Relaxed surfaces of LaCu3O4 (Pm-3n)

Miller indices refer to the conventional cell with roughly a = 5.8 Å. A slab's termination, or an adsorbate's site, needn't be the most stable one. Unless it was free, the lattice is the bulk crystal's, which may come from another functional.

A (110) slab with Cl added as an adsorbate (1 Cl, 48 Cu, 16 La and 64 O atoms), relaxed in RPBE with the first 70 atoms held:
129
Lattice="5.8532 8.2799 0 -5.8532 8.2799 0 0 0 32.1998" pbc="T T F"
O 1.373 4.357 6.623
O -4.3 8.063 6.623
O 1.553 8.063 6.623
O 1.373 12.637 6.623
Cu -4.39 6.21 6.733
Cu 1.463 6.21 6.733
Cu -0.068 3.242 6.903
Cu -2.858 9.178 6.903
Cu 2.995 9.178 6.903
Cu -0.068 11.522 6.903
O -1.463 2.07 7.403
O -1.463 10.35 7.403
La 0.054 0.206 8.435
La 0.054 8.486 8.435
La -2.98 12.213 8.435
La 2.873 12.213 8.435
O -4.39 6.21 8.749
O 1.463 6.21 8.749
O -1.463 6.21 8.81
O 4.39 6.21 8.81
O 1.463 2.07 8.857
O 1.463 10.35 8.857
Cu -0.021 5.188 9.67
Cu -2.905 7.231 9.67
Cu 2.948 7.231 9.67
Cu -0.021 13.468 9.67
O -1.473 3.984 10.609
O -1.454 8.436 10.609
O 4.4 8.436 10.609
O -1.473 12.264 10.609
O 1.451 4.144 10.658
O -4.378 8.276 10.658
O 1.475 8.276 10.658
O 1.451 12.424 10.658
Cu -1.463 2.07 10.764
Cu 1.463 2.07 10.752
Cu -1.463 10.35 10.764
Cu 1.463 10.35 10.752
Cu -2.943 5.169 11.593
Cu 2.91 5.169 11.593
Cu 0.017 7.251 11.593
Cu 0.017 15.531 11.593
O -4.39 6.21 12.625
O -1.463 6.21 12.555
O 1.463 6.21 12.625
O 4.39 6.21 12.555
La -0.037 4.152 12.747
La -2.89 8.267 12.747
La 2.963 8.267 12.747
La -0.037 12.432 12.747
O 1.463 2.07 12.758
O 1.463 10.35 12.758
O -1.463 2.07 13.037
O -1.463 10.35 13.037
Cu 0.012 1.004 13.858
Cu 0.012 9.284 13.858
Cu -2.939 11.415 13.858
Cu 2.914 11.415 13.858
O 1.465 4.237 14.802
Cu -4.39 6.21 14.786
Cu 1.463 6.21 14.786
O -4.392 8.183 14.802
O 1.461 8.183 14.802
O 1.465 12.517 14.802
O -1.461 4.237 14.898
Cu -1.463 6.21 14.914
Cu 4.39 6.21 14.914
O -1.465 8.183 14.898
O 4.388 8.183 14.898
O -1.461 12.517 14.898
Cu 2.947 9.29 15.837
Cu -0.003 11.425 15.838
Cu 0.007 3.145 15.899
Cu -2.924 9.283 15.901
O 1.473 10.356 16.649
O 1.467 2.076 16.898
La 0.032 8.282 16.917
O -1.437 10.376 16.94
La 2.922 12.418 16.933
La 0.006 16.541 16.946
O -1.457 2.068 16.959
La 2.92 4.161 16.954
O 1.46 14.464 17.045
O -1.445 6.201 17.063
O 1.477 6.225 17.075
O 4.385 6.223 17.095
Cu -2.918 7.232 18.025
Cu 0.022 5.175 18.071
Cu 2.941 7.283 18.073
Cu 0.017 13.437 18.073
Cu 1.502 10.35 18.912
Cu 1.418 2.05 19
O -1.413 4.137 19.037
O 1.491 4.064 19.037
O -4.368 8.324 18.962
O -1.462 8.298 18.99
O 1.477 8.43 19.03
Cu -1.371 10.369 18.979
Cu 4.348 10.382 19.024
O 4.386 8.333 19.075
O 1.531 12.267 19.062
O -1.43 12.406 19.051
Cu -2.861 5.171 19.991
Cu 2.979 5.208 19.977
Cu 0.024 7.265 19.961
Cu 0.063 15.5 20.004
O -4.295 6.201 20.828
O 1.508 6.232 20.842
O -1.411 6.236 20.888
O -1.207 10.271 20.904
O 1.303 1.95 21.033
O 4.238 10.468 20.974
O -1.411 14.46 20.953
La -2.845 8.453 21.143
La 2.879 8.322 21.222
La 0.087 12.296 21.227
La 0.132 4.124 21.299
Cu -0.061 0.974 21.886
O 1.507 10.262 22.072
Cu 3.013 11.397 22.442
Cu -0.071 9.261 22.498
O -1.586 4.388 22.94
Cu -1.526 6.239 22.915
O 4.583 8.286 22.876
O -1.443 8.097 23.019
Cu -0.912 14.777 22.98
O -0.563 13.004 23.354
Cu -2.29 12.588 23.767
Cl 1.509 3.865 24.045

A (110) slab (48 Cu, 16 La and 64 O atoms), relaxed in RPBE with the first 70 atoms held:
128
Lattice="5.8532 8.2799 0 -5.8532 8.2799 0 0 0 32.1998" pbc="T T F"
O 1.373 4.357 6.623
O -4.3 8.063 6.623
O 1.553 8.063 6.623
O 1.373 12.637 6.623
Cu -4.39 6.21 6.733
Cu 1.463 6.21 6.733
Cu -0.068 3.242 6.903
Cu -2.858 9.178 6.903
Cu 2.995 9.178 6.903
Cu -0.068 11.522 6.903
O -1.463 2.07 7.403
O -1.463 10.35 7.403
La 0.054 0.206 8.435
La 0.054 8.486 8.435
La -2.98 12.213 8.435
La 2.873 12.213 8.435
O -4.39 6.21 8.749
O 1.463 6.21 8.749
O -1.463 6.21 8.81
O 4.39 6.21 8.81
O 1.463 2.07 8.857
O 1.463 10.35 8.857
Cu -0.021 5.188 9.67
Cu -2.905 7.231 9.67
Cu 2.948 7.231 9.67
Cu -0.021 13.468 9.67
O -1.473 3.984 10.609
O -1.454 8.436 10.609
O 4.4 8.436 10.609
O -1.473 12.264 10.609
O 1.451 4.144 10.658
O -4.378 8.276 10.658
O 1.475 8.276 10.658
O 1.451 12.424 10.658
Cu -1.463 2.07 10.764
Cu 1.463 2.07 10.752
Cu -1.463 10.35 10.764
Cu 1.463 10.35 10.752
Cu -2.943 5.169 11.593
Cu 2.91 5.169 11.593
Cu 0.017 7.251 11.593
Cu 0.017 15.531 11.593
O -4.39 6.21 12.625
O -1.463 6.21 12.555
O 1.463 6.21 12.625
O 4.39 6.21 12.555
La -0.037 4.152 12.747
La -2.89 8.267 12.747
La 2.963 8.267 12.747
La -0.037 12.432 12.747
O 1.463 2.07 12.758
O 1.463 10.35 12.758
O -1.463 2.07 13.037
O -1.463 10.35 13.037
Cu 0.012 1.004 13.858
Cu 0.012 9.284 13.858
Cu -2.939 11.415 13.858
Cu 2.914 11.415 13.858
O 1.465 4.237 14.802
Cu -4.39 6.21 14.786
Cu 1.463 6.21 14.786
O -4.392 8.183 14.802
O 1.461 8.183 14.802
O 1.465 12.517 14.802
O -1.461 4.237 14.898
Cu -1.463 6.21 14.914
Cu 4.39 6.21 14.914
O -1.465 8.183 14.898
O 4.388 8.183 14.898
O -1.461 12.517 14.898
Cu 2.942 9.29 15.834
Cu -0.003 11.416 15.835
Cu -0.001 3.14 15.886
Cu -2.922 9.283 15.887
O 1.47 10.351 16.66
O 1.462 2.08 16.859
La 2.917 4.152 16.93
La -5.838 8.264 16.941
La 0.042 8.294 16.938
O 4.388 10.339 16.946
O -1.441 10.367 16.925
La 2.899 12.4 16.938
O -1.468 6.214 17.058
O 1.479 6.23 17.061
O 4.378 6.223 17.069
O 1.456 14.457 17.074
Cu 0.012 5.191 18.03
Cu -2.916 7.258 18.033
Cu 2.947 7.268 18.07
Cu 0.007 13.424 18.057
Cu 1.443 2.063 19.021
O -1.404 4.107 19.039
O 1.486 4.064 19.05
O -1.451 8.339 19
O -4.36 8.368 18.972
Cu 4.353 10.347 19.018
Cu -1.367 10.379 18.981
O -1.438 12.367 18.993
O 4.401 8.314 19.072
O 1.507 8.379 19.075
Cu 1.53 10.309 19.081
O 1.526 12.242 19.12
Cu 2.975 5.146 19.964
Cu -2.852 5.174 19.956
Cu 0.062 7.262 20.005
Cu 0.078 15.5 19.971
O -4.255 6.245 20.75
O -1.408 14.381 20.836
O 1.536 6.145 20.926
O -1.399 6.212 20.854
O -1.18 10.343 20.927
O -1.504 2.127 21.014
La 0.06 4.139 21.112
La -2.827 8.464 21.142
O 1.368 2.025 21.167
La 0.092 12.444 21.231
La 3.032 8.142 21.258
O 1.583 10.191 21.816
Cu 0.01 1.024 22.017
Cu 0 9.282 22.312
Cu 3.082 11.302 22.287
Cu -1.435 6.327 22.973
O -1.352 8.177 22.975
O 4.665 8.301 22.997
O -1.743 4.455 23.188
Cu -0.168 15.083 23.218
O 0.502 13.39 23.422
Cu 2.308 13.204 23.539

A (110) slab with H added as an adsorbate (48 Cu, 1 H, 16 La and 64 O atoms), relaxed in RPBE with the first 70 atoms held:
129
Lattice="5.8532 8.2799 0 -5.8532 8.2799 0 0 0 32.1998" pbc="T T F"
O 1.373 4.357 6.623
O -4.3 8.063 6.623
O 1.553 8.063 6.623
O 1.373 12.637 6.623
Cu -4.39 6.21 6.733
Cu 1.463 6.21 6.733
Cu -0.068 3.242 6.903
Cu -2.858 9.178 6.903
Cu 2.995 9.178 6.903
Cu -0.068 11.522 6.903
O -1.463 2.07 7.403
O -1.463 10.35 7.403
La 0.054 0.206 8.435
La 0.054 8.486 8.435
La -2.98 12.213 8.435
La 2.873 12.213 8.435
O -4.39 6.21 8.749
O 1.463 6.21 8.749
O -1.463 6.21 8.81
O 4.39 6.21 8.81
O 1.463 2.07 8.857
O 1.463 10.35 8.857
Cu -0.021 5.188 9.67
Cu -2.905 7.231 9.67
Cu 2.948 7.231 9.67
Cu -0.021 13.468 9.67
O -1.473 3.984 10.609
O -1.454 8.436 10.609
O 4.4 8.436 10.609
O -1.473 12.264 10.609
O 1.451 4.144 10.658
O -4.378 8.276 10.658
O 1.475 8.276 10.658
O 1.451 12.424 10.658
Cu -1.463 2.07 10.764
Cu 1.463 2.07 10.752
Cu -1.463 10.35 10.764
Cu 1.463 10.35 10.752
Cu -2.943 5.169 11.593
Cu 2.91 5.169 11.593
Cu 0.017 7.251 11.593
Cu 0.017 15.531 11.593
O -4.39 6.21 12.625
O -1.463 6.21 12.555
O 1.463 6.21 12.625
O 4.39 6.21 12.555
La -0.037 4.152 12.747
La -2.89 8.267 12.747
La 2.963 8.267 12.747
La -0.037 12.432 12.747
O 1.463 2.07 12.758
O 1.463 10.35 12.758
O -1.463 2.07 13.037
O -1.463 10.35 13.037
Cu 0.012 1.004 13.858
Cu 0.012 9.284 13.858
Cu -2.939 11.415 13.858
Cu 2.914 11.415 13.858
O 1.465 4.237 14.802
Cu -4.39 6.21 14.786
Cu 1.463 6.21 14.786
O -4.392 8.183 14.802
O 1.461 8.183 14.802
O 1.465 12.517 14.802
O -1.461 4.237 14.898
Cu -1.463 6.21 14.914
Cu 4.39 6.21 14.914
O -1.465 8.183 14.898
O 4.388 8.183 14.898
O -1.461 12.517 14.898
Cu -0.012 3.139 15.845
Cu -2.904 9.287 15.84
Cu 2.946 9.292 15.845
Cu 0 11.412 15.844
O 1.474 10.349 16.683
O -4.38 10.359 16.66
La 2.91 4.144 16.93
La -5.824 8.283 16.94
O -1.443 10.356 16.93
O -1.449 2.071 16.958
La 0.048 8.284 16.954
La 2.897 12.404 16.957
O -1.475 6.216 17.059
O 1.467 6.201 17.118
O 4.374 6.23 17.072
O 1.461 14.48 17.12
Cu 0 5.169 18.057
Cu -2.909 7.277 18.058
Cu 2.954 7.26 18.089
Cu 0.003 13.438 18.069
Cu -4.366 10.359 18.931
O -1.455 8.345 19.014
Cu -1.404 10.374 18.993
O -1.434 12.36 18.994
Cu -1.437 2.061 19.053
O 1.505 3.973 19.146
O -1.4 4.091 19.062
O 4.417 8.32 19.081
O 1.514 8.368 19.08
O -4.375 8.461 19.052
Cu 1.545 10.3 19.099
O 1.533 12.239 19.134
Cu 2.992 5.116 19.997
Cu -2.854 5.179 19.971
Cu 0.088 7.252 20.021
Cu 0.072 15.518 19.974
O -4.258 6.277 20.756
O -1.378 14.386 20.821
O 1.558 6.124 20.944
O -1.388 6.214 20.854
O -1.256 10.352 20.949
O -1.37 2.087 21.056
La 0.018 4.157 21.17
La -2.819 8.41 21.165
La 0.101 12.426 21.227
La 3.072 8.145 21.283
O 1.589 10.185 21.766
O 1.413 2.121 22.347
Cu 0.006 9.276 22.292
Cu 3.122 11.269 22.263
Cu -0.084 1.005 22.763
Cu -1.443 6.332 23.049
O -1.358 8.185 22.976
O -1.738 4.452 23.2
O 4.425 8.13 23.213
H -3.948 10.602 23.162
O 0.486 13.305 23.434
Cu -0.333 14.943 23.369
Cu 2.301 13.158 23.532

A (110) slab with H added as an adsorbate (48 Cu, 1 H, 16 La and 64 O atoms), relaxed in RPBE with the first 70 atoms held:
129
Lattice="5.8532 8.2799 0 -5.8532 8.2799 0 0 0 32.1998" pbc="T T F"
O 1.373 4.357 6.623
O -4.3 8.063 6.623
O 1.553 8.063 6.623
O 1.373 12.637 6.623
Cu -4.39 6.21 6.733
Cu 1.463 6.21 6.733
Cu -0.068 3.242 6.903
Cu -2.858 9.178 6.903
Cu 2.995 9.178 6.903
Cu -0.068 11.522 6.903
O -1.463 2.07 7.403
O -1.463 10.35 7.403
La 0.054 0.206 8.435
La 0.054 8.486 8.435
La -2.98 12.213 8.435
La 2.873 12.213 8.435
O -4.39 6.21 8.749
O 1.463 6.21 8.749
O -1.463 6.21 8.81
O 4.39 6.21 8.81
O 1.463 2.07 8.857
O 1.463 10.35 8.857
Cu -0.021 5.188 9.67
Cu -2.905 7.231 9.67
Cu 2.948 7.231 9.67
Cu -0.021 13.468 9.67
O -1.473 3.984 10.609
O -1.454 8.436 10.609
O 4.4 8.436 10.609
O -1.473 12.264 10.609
O 1.451 4.144 10.658
O -4.378 8.276 10.658
O 1.475 8.276 10.658
O 1.451 12.424 10.658
Cu -1.463 2.07 10.764
Cu 1.463 2.07 10.752
Cu -1.463 10.35 10.764
Cu 1.463 10.35 10.752
Cu -2.943 5.169 11.593
Cu 2.91 5.169 11.593
Cu 0.017 7.251 11.593
Cu 0.017 15.531 11.593
O -4.39 6.21 12.625
O -1.463 6.21 12.555
O 1.463 6.21 12.625
O 4.39 6.21 12.555
La -0.037 4.152 12.747
La -2.89 8.267 12.747
La 2.963 8.267 12.747
La -0.037 12.432 12.747
O 1.463 2.07 12.758
O 1.463 10.35 12.758
O -1.463 2.07 13.037
O -1.463 10.35 13.037
Cu 0.012 1.004 13.858
Cu 0.012 9.284 13.858
Cu -2.939 11.415 13.858
Cu 2.914 11.415 13.858
O 1.465 4.237 14.802
Cu -4.39 6.21 14.786
Cu 1.463 6.21 14.786
O -4.392 8.183 14.802
O 1.461 8.183 14.802
O 1.465 12.517 14.802
O -1.461 4.237 14.898
Cu -1.463 6.21 14.914
Cu 4.39 6.21 14.914
O -1.465 8.183 14.898
O 4.388 8.183 14.898
O -1.461 12.517 14.898
Cu 2.953 9.284 15.831
Cu 0.003 11.416 15.829
Cu 0.013 3.135 15.885
Cu -2.908 9.285 15.878
O 1.483 10.347 16.64
O -1.443 2.053 16.94
La 2.919 4.16 16.925
La -5.813 8.266 16.942
O -4.366 10.353 16.86
O -1.429 10.359 16.915
La 2.912 12.393 16.935
O 4.367 6.251 17.033
La 0.048 8.297 16.957
O -1.462 6.221 17.082
O 1.483 6.234 17.075
O 1.456 14.442 17.073
Cu 0.035 5.186 18.038
Cu 0.016 13.441 18.024
Cu -2.892 7.254 18.056
Cu 2.966 7.281 18.062
O -1.395 12.408 18.936
O -1.35 4.069 19.024
O -4.322 8.344 18.992
Cu -4.349 10.319 19.045
Cu 4.399 10.332 19.02
Cu -1.414 10.411 18.967
O 1.539 4.044 19.066
O 4.432 8.31 19.069
O -1.381 8.388 19.088
O 1.544 8.374 19.087
Cu 1.58 10.286 19.083
O 1.581 12.195 19.162
Cu -2.788 5.119 19.948
Cu 3.041 5.157 19.954
Cu 0.128 7.245 20.023
Cu 0.116 15.487 19.972
O -4.197 6.201 20.743
O -1.336 6.163 20.815
O 1.611 6.126 20.935
O -1.335 14.369 20.853
O -1.451 2.115 21.02
O -1.588 10.608 21.033
La 0.096 4.128 21.122
La -2.782 8.26 21.18
O -4.379 10.288 21.199
H -2.499 10.946 21.183
La 3.09 8.138 21.28
La 0.2 12.479 21.271
O 1.609 10.132 21.928
Cu 0.094 1.023 22.039
Cu 3.141 11.243 22.371
Cu 0.243 9.097 22.641
O -1.254 8.112 23.008
O 4.737 8.303 23.009
Cu -1.334 6.266 23.108
O -1.655 4.397 23.241
Cu -0.09 15.093 23.244
O 0.594 13.4 23.425
Cu -3.454 4.903 23.576
